Relaxed surfaces of Tl2HgSnSe4 (I-42m)

Miller indices refer to the conventional cell with roughly a = 8.3 Å, c = 7.1 Å. A slab's termination, or an adsorbate's site, needn't be the most stable one. Unless it was free, the lattice is the bulk crystal's, which may come from another functional.

A (110) slab (3 Hg, 12 Se, 3 Sn and 6 Tl atoms), relaxed in r2SCAN+rVV10:
24
Lattice="6.6515 0 0 -3.0404 5.9159 0 0 0 31.4322" pbc="T T F"
Tl -0.44 4.565 7.56
Se 0.768 1.349 8.02
Hg 1.944 2.817 9.943
Sn 6.567 0.052 10.024
Se 4.491 3.588 9.958
Se 1.034 5.484 10.11
Se 0.82 1.395 11.998
Tl 4.225 1.481 12.907
Tl -0.649 4.433 12.857
Se 2.603 4.328 13.729
Se 2.651 0.563 15.716
Se -0.763 2.59 15.716
Sn 1.762 2.96 15.716
Hg 3.617 5.885 15.716
Se 2.603 4.328 17.703
Tl 4.225 1.481 18.525
Tl -0.649 4.433 18.575
Se 0.82 1.395 19.435
Se 1.034 5.484 21.322
Sn 6.567 0.052 21.408
Hg 1.944 2.817 21.49
Se 4.491 3.588 21.475
Se 0.768 1.349 23.413
Tl -0.44 4.565 23.873

A (100) slab (3 Hg, 12 Se, 3 Sn and 6 Tl atoms), relaxed in r2SCAN+rVV10:
24
Lattice="6.9309 0 0 0 8.029 0 0 0 25.2375" pbc="T T F"
Se 1.914 1.447 7.246
Se 5.017 6.582 7.246
Hg 0 0 8.264
Sn 3.465 0 8.644
Tl 0 4.015 8.702
Tl 3.465 4.015 8.834
Se 5.11 1.407 10.012
Se 1.821 6.622 10.012
Se 1.597 2.623 11.197
Se 5.333 5.406 11.197
Tl 0 0 12.619
Tl 3.465 0 12.619
Sn 0 4.015 12.619
Hg 3.465 4.015 12.619
Se 5.333 2.623 14.041
Se 1.597 5.406 14.041
Se 1.821 1.407 15.226
Se 5.11 6.622 15.226
Tl 3.465 4.015 16.403
Tl 0 4.015 16.535
Sn 3.465 0 16.593
Hg 0 0 16.973
Se 5.017 1.447 17.992
Se 1.914 6.582 17.992

A (110) slab (4 Hg, 16 Se, 4 Sn and 8 Tl atoms), relaxed in r2SCAN+rVV10 with the first 12 atoms held:
32
Lattice="6.6515 0 0 -3.0404 5.9159 0 0 0 37.1095" pbc="T T F"
Hg 0 0 15.716
Se 2.663 0.551 15.716
Se -0.727 2.621 15.716
Sn 1.806 2.958 15.716
Se 2.643 4.33 17.702
Tl 4.228 1.479 18.555
Tl -0.617 4.437 18.555
Se 0.837 1.372 19.408
Sn 0 0 21.393
Hg 1.806 2.958 21.393
Se 4.469 3.509 21.393
Se 1.079 5.579 21.393
Tl -0.421 4.569 7.56
Se 0.786 1.352 8.022
Hg 1.961 2.821 9.943
Sn 6.586 0.054 10.026
Se 4.511 3.591 9.959
Se 1.053 5.49 10.112
Se 0.837 1.399 12
Tl 4.239 1.482 12.904
Tl -0.627 4.434 12.859
Se 2.635 4.334 13.73
Se 0.829 1.376 23.379
Tl -0.607 4.44 24.206
Tl 4.218 1.476 24.251
Se 2.643 4.357 25.109
Se -0.752 2.532 26.998
Sn 1.74 3.012 27.083
Se 2.706 0.633 27.151
Hg -2.885 5.779 27.166
Se 2.591 4.31 29.088
Tl 4.425 1.611 29.549
